Relaxed crystal structures

CaTlBi2 (P4/mmm), relaxed in r2SCAN:
{"group": "P4/mmm", "cell": {"a": 4.985, "c": 4.899}, "sites": [["Ca", "1a", 0, 0, 0], ["Tl", "1c", 0.5, 0.5, 0], ["Bi", "2e", 0, 0.5, 0.5]]}

TbCd2Sn (P4/mmm), relaxed in r2SCAN+rVV10:
{"group": "P4/mmm", "cell": {"a": 4.434, "c": 4.738}, "sites": [["Tb", "1a", 0, 0, 0], ["Cd", "2e", 0, 0.5, 0.5], ["Sn", "1c", 0.5, 0.5, 0]]}

PrHgSn2 (P4/mmm), relaxed in r2SCAN+rVV10:
{"group": "P4/mmm", "cell": {"a": 4.741, "c": 4.596}, "sites": [["Pr", "1a", 0, 0, 0], ["Hg", "1c", 0.5, 0.5, 0], ["Sn", "2e", 0, 0.5, 0.5]]}

PrCd2Sn (P4/mmm), relaxed in r2SCAN+rVV10:
{"group": "P4/mmm", "cell": {"a": 4.553, "c": 4.833}, "sites": [["Pr", "1a", 0, 0, 0], ["Cd", "2e", 0, 0.5, 0.5], ["Sn", "1c", 0.5, 0.5, 0]]}

PrCd2Sb (P4/mmm), relaxed in r2SCAN+rVV10:
{"group": "P4/mmm", "cell": {"a": 4.51, "c": 5.041}, "sites": [["Pr", "1a", 0, 0, 0], ["Cd", "2e", 0, 0.5, 0.5], ["Sb", "1c", 0.5, 0.5, 0]]}
